Relaxed structures: C2/m Sc2Si2O7(110) on P-3m1 HfSe2(0001)

3 cells of Sc2Si2O7(110) on 6 of HfSe2(0001), with [1-1-2] along [11-20]; the film is strained by +2.0% and −3.6% in the plane and +0.9% along its normal. The learned potential PET-MAD placed the film on the substrate, for up to three pairs of terminations. DFT then relaxed up to 6 Å on each side of the interface, with the rest of the substrate held and the rest of the film rigid, and the same atoms of each slab alone.

The interface (24 Hf, 84 O, 24 Sc, 48 Se and 24 Si atoms), relaxed in r2SCAN+rVV10:
204
Lattice="-7.5095 0 0 1.8774 -9.7552 0 0 0 57.6" pbc="T T F"
Se -3.757 -8.672 6.891
Se -0.003 -8.672 6.891
Se -5.635 -5.421 6.891
Se -1.88 -5.421 6.891
Se -3.757 -2.169 6.891
Se -0.003 -2.169 6.891
Hf -3.759 -6.51 8.445
Hf -0.004 -6.51 8.445
Hf -5.636 -3.258 8.445
Hf -1.882 -3.258 8.445
Hf -3.759 -0.006 8.445
Hf -0.004 -0.006 8.445
Se -5.634 -7.585 9.996
Se -1.879 -7.585 9.996
Se -3.756 -4.333 9.996
Se -0.002 -4.333 9.996
Se -5.634 -1.082 9.996
Se -1.879 -1.082 9.996
Se -3.755 -8.671 13.103
Se 0 -8.671 13.103
Se -5.632 -5.42 13.103
Se -1.877 -5.42 13.103
Se -3.755 -2.168 13.103
Se 0 -2.168 13.103
Hf -3.755 -6.503 14.658
Hf 0 -6.503 14.658
Hf -5.632 -3.252 14.658
Hf -1.877 -3.252 14.658
Hf -3.755 0 14.658
Hf 0 0 14.658
Se -5.632 -7.587 16.213
Se -1.877 -7.587 16.213
Se -3.755 -4.336 16.213
Se 0 -4.336 16.213
Se -5.632 -1.084 16.213
Se -1.877 -1.084 16.213
Se -3.755 -8.671 19.293
Se 0 -8.671 19.293
Se -5.632 -5.42 19.293
Se -1.877 -5.42 19.293
Se -3.755 -2.168 19.293
Se 0 -2.168 19.293
Hf -3.755 -6.503 20.848
Hf 0 -6.503 20.848
Hf -5.632 -3.252 20.848
Hf -1.877 -3.252 20.848
Hf -3.755 0 20.848
Hf 0 0 20.848
Se -5.632 -7.587 22.403
Se -1.877 -7.587 22.403
Se -3.755 -4.336 22.403
Se 0 -4.336 22.403
Se -5.632 -1.084 22.403
Se -1.877 -1.084 22.403
Se -3.757 -8.653 25.477
Se 0.014 -8.648 25.452
Se -5.609 -5.42 25.512
Se -1.885 -5.43 25.484
Se -3.781 -2.187 25.471
Se 0.022 -2.174 25.473
Hf -1.854 -9.753 26.994
Hf 1.865 -9.75 27.012
Hf 0 -6.491 27.044
Hf -1.872 -3.243 27.01
Hf -3.738 -6.515 27.075
Hf -5.644 -3.26 27.064
Se -1.882 -1.081 28.528
Se -5.628 -7.598 28.614
Se -1.85 -7.612 28.584
Se -3.743 -4.318 28.624
Se -0.018 -4.328 28.597
Se -5.628 -1.055 28.584
O 0.463 -9.444 31.172
O -2.686 -6.173 31.185
O -5.797 -2.945 31.167
O -3.259 -8.929 31.418
O -6.364 -5.701 31.396
O -2.006 -2.44 31.413
Sc 0.441 -7.544 31.795
Sc -2.75 -4.279 31.796
Sc -5.837 -1.036 31.779
Si -2.809 -7.523 32.075
Si -5.955 -4.286 32.062
Si -1.559 -1.032 32.072
O -1.32 -7.621 32.809
O -4.49 -4.378 32.841
O -0.078 -1.128 32.815
O -3.826 -7.217 33.313
O 0.489 -3.983 33.255
O -2.592 -0.717 33.293
O 1.099 -7.763 33.67
O -2.067 -4.514 33.675
O -5.169 -1.263 33.663
Si -4.965 -7.56 34.396
Si -0.611 -4.311 34.38
Si -3.723 -1.057 34.387
Sc -0.792 -7.706 34.839
Sc -3.924 -4.459 34.849
Sc -7.048 -1.206 34.839
O -4.622 -8.935 35.183
O -0.243 -5.679 35.174
O -3.372 -2.426 35.183
O -0.525 -3.004 35.35
O -1.776 -9.504 35.356
O -4.901 -6.259 35.373
O -2.268 -7.247 36.337
O -5.401 -3.996 36.339
O -1.015 -0.745 36.339
O 0.624 -7.825 36.351
O -2.502 -4.571 36.357
O -5.632 -1.322 36.352
Sc -3.269 -9.073 36.776
Sc 1.112 -5.822 36.776
Sc -2.017 -2.57 36.776
Si 0.972 -9.14 37.225
Si -2.158 -5.889 37.225
Si -5.287 -2.637 37.225
O -5.097 -9.008 37.966
O -0.716 -5.756 37.966
O -3.845 -2.505 37.966
O -0.153 -9.212 38.371
O -3.282 -5.96 38.371
O -6.411 -2.708 38.371
O -2.724 -9.415 38.766
O -5.853 -6.164 38.766
O -1.472 -2.912 38.766
Si -1.284 -9.283 39.511
Si -4.413 -6.032 39.511
Si -0.032 -2.78 39.511
Sc -4.553 -9.35 39.958
Sc -0.173 -6.098 39.958
Sc -3.302 -2.847 39.958
O -1.157 -7.919 40.39
O -4.071 -7.356 40.382
O -4.286 -4.667 40.39
O 0.31 -4.104 40.382
O 0.095 -1.415 40.39
O -2.819 -0.852 40.382
O -3.13 -9.511 41.488
O 1.468 -8.946 41.481
O -6.259 -6.26 41.488
O -1.661 -5.694 41.481
O -1.878 -3.008 41.488
O -4.79 -2.442 41.481
Sc -2.645 -7.516 41.911
Sc -5.774 -4.264 41.911
Sc -1.393 -1.012 41.911
Si -5.914 -7.582 42.36
Si -1.533 -4.331 42.36
Si -4.662 -1.079 42.36
O -4.473 -7.45 43.102
O -0.092 -4.198 43.102
O -3.221 -0.947 43.102
O 0.471 -7.654 43.507
O -2.658 -4.402 43.507
O -5.787 -1.151 43.507
O -2.099 -7.857 43.901
O -5.228 -4.606 43.901
O -0.848 -1.354 43.901
Si -0.659 -7.725 44.646
Si -3.788 -4.473 44.646
Si -6.917 -1.222 44.646
Sc -3.929 -7.792 45.094
Sc 0.452 -4.54 45.094
Sc -2.677 -1.289 45.094
O -4.913 -9.613 45.525
O -0.318 -9.049 45.518
O -0.533 -6.361 45.525
O -3.447 -5.798 45.518
O -3.662 -3.109 45.525
O -6.576 -2.546 45.518
O -5.429 -7.362 46.527
O -1.048 -4.11 46.527
O -4.177 -0.858 46.527
O -2.577 -7.94 46.689
O -5.706 -4.688 46.689
O -1.325 -1.436 46.689
Sc 1.116 -9.168 47.029
Sc -2.013 -5.917 47.029
Sc -5.142 -2.665 47.029
Si -2.216 -9.304 47.489
Si -5.345 -6.052 47.489
Si -0.964 -2.8 47.489
O -0.753 -9.082 48.176
O -3.882 -5.83 48.176
O -7.011 -2.578 48.176
O -3.298 -9.61 48.636
O 1.083 -6.358 48.636
O -2.047 -3.106 48.636
O 1.678 -9.234 49.055
O -1.451 -5.982 49.055
O -4.58 -2.731 49.055
Si -4.362 -9.307 49.842
Si 0.018 -6.056 49.842
Si -3.111 -2.804 49.842
Sc -0.098 -9.296 50.048
Sc -3.227 -6.044 50.048
Sc -6.356 -2.792 50.048
O -3.938 -7.881 50.486
O 0.442 -4.629 50.486
O -2.687 -1.378 50.486
O -0.13 -7.411 50.729
O -3.259 -4.16 50.729
O -6.388 -0.908 50.729

The strained slab of C2/m Sc2Si2O7(110) alone (84 O, 24 Sc and 24 Si atoms), relaxed in r2SCAN+rVV10:
132
Lattice="-7.5095 0 0 1.8774 -9.7552 0 0 0 33.6" pbc="T T F"
O 0.459 -9.443 7.014
O -2.671 -6.191 7.014
O -5.801 -2.939 7.014
O -3.251 -8.965 7.26
O -6.379 -5.714 7.26
O -1.998 -2.463 7.258
Sc 0.417 -7.556 7.678
Sc -2.712 -4.304 7.678
Sc -5.843 -1.052 7.679
Si -2.823 -7.543 7.904
Si -5.951 -4.29 7.903
Si -1.572 -1.04 7.903
O -1.35 -7.629 8.682
O -4.479 -4.378 8.682
O -0.1 -1.126 8.684
O -3.877 -7.236 9.114
O 0.503 -3.985 9.113
O -2.629 -0.734 9.11
O 1.076 -7.779 9.55
O -2.054 -4.527 9.55
O -5.184 -1.276 9.55
Si -4.973 -7.563 10.245
Si -0.592 -4.312 10.245
Si -3.722 -1.06 10.244
Sc -0.794 -7.705 10.707
Sc -3.923 -4.454 10.707
Sc -7.053 -1.202 10.708
O -4.613 -8.929 11.042
O -0.233 -5.677 11.042
O -3.362 -2.425 11.042
O -1.767 -9.508 11.213
O -4.896 -6.256 11.213
O -0.516 -3.004 11.214
O 0.629 -7.822 12.219
O -2.264 -7.247 12.202
O -2.5 -4.571 12.219
O -5.393 -3.995 12.202
O -5.628 -1.319 12.22
O -1.013 -0.743 12.202
Sc -3.263 -9.072 12.64
Sc 1.118 -5.821 12.64
Sc -2.011 -2.569 12.64
Si 0.977 -9.139 13.089
Si -2.152 -5.888 13.089
Si -5.281 -2.636 13.089
O -5.091 -9.007 13.83
O -0.71 -5.755 13.83
O -3.839 -2.504 13.83
O -0.147 -9.211 14.235
O -3.276 -5.959 14.235
O -6.405 -2.708 14.235
O -2.718 -9.415 14.63
O -5.847 -6.163 14.63
O -1.466 -2.911 14.63
Si -1.278 -9.282 15.375
Si -4.407 -6.03 15.375
Si -0.026 -2.779 15.375
Sc -4.547 -9.349 15.822
Sc -0.167 -6.098 15.822
Sc -3.296 -2.846 15.822
O -4.065 -7.355 16.246
O 0.316 -4.103 16.246
O -2.813 -0.851 16.246
O -1.151 -7.918 16.254
O -4.28 -4.666 16.254
O 0.101 -1.414 16.254
O 1.474 -8.945 17.345
O -1.655 -5.693 17.345
O -4.784 -2.441 17.345
O -3.124 -9.51 17.352
O -6.253 -6.258 17.352
O -1.872 -3.007 17.352
Sc -2.639 -7.514 17.775
Sc -5.768 -4.263 17.775
Sc -1.387 -1.011 17.775
Si -5.908 -7.581 18.224
Si -1.527 -4.33 18.224
Si -4.656 -1.078 18.224
O -4.467 -7.449 18.966
O -0.086 -4.197 18.966
O -3.215 -0.946 18.966
O 0.477 -7.653 19.371
O -2.652 -4.401 19.371
O -5.781 -1.149 19.371
O -2.094 -7.856 19.765
O -5.223 -4.605 19.765
O -0.842 -1.353 19.765
Si -0.654 -7.724 20.51
Si -3.783 -4.473 20.51
Si -6.912 -1.221 20.51
Sc -3.923 -7.791 20.958
Sc 0.457 -4.54 20.958
Sc -2.671 -1.288 20.958
O -4.907 -9.612 21.389
O -0.312 -9.048 21.382
O -0.527 -6.36 21.389
O -3.441 -5.797 21.382
O -3.656 -3.108 21.389
O -6.57 -2.545 21.382
O -5.423 -7.361 22.391
O -1.042 -4.109 22.391
O -4.171 -0.857 22.391
O -2.571 -7.939 22.553
O -5.7 -4.687 22.553
O -1.319 -1.435 22.553
Sc 1.122 -9.168 22.893
Sc -2.007 -5.916 22.893
Sc -5.136 -2.664 22.893
Si -2.21 -9.303 23.353
Si -5.339 -6.051 23.353
Si -0.958 -2.799 23.353
O -0.747 -9.081 24.04
O -3.876 -5.829 24.04
O -7.005 -2.578 24.04
O -3.292 -9.609 24.5
O 1.088 -6.357 24.5
O -2.041 -3.105 24.5
O 1.684 -9.233 24.919
O -1.445 -5.981 24.919
O -4.574 -2.729 24.919
Si -4.357 -9.306 25.706
Si 0.024 -6.055 25.706
Si -3.105 -2.803 25.706
Sc -0.092 -9.295 25.912
Sc -3.221 -6.043 25.912
Sc -6.35 -2.791 25.912
O -3.932 -7.88 26.35
O 0.448 -4.628 26.35
O -2.681 -1.377 26.35
O -0.124 -7.41 26.593
O -3.253 -4.159 26.593
O -6.382 -0.907 26.593
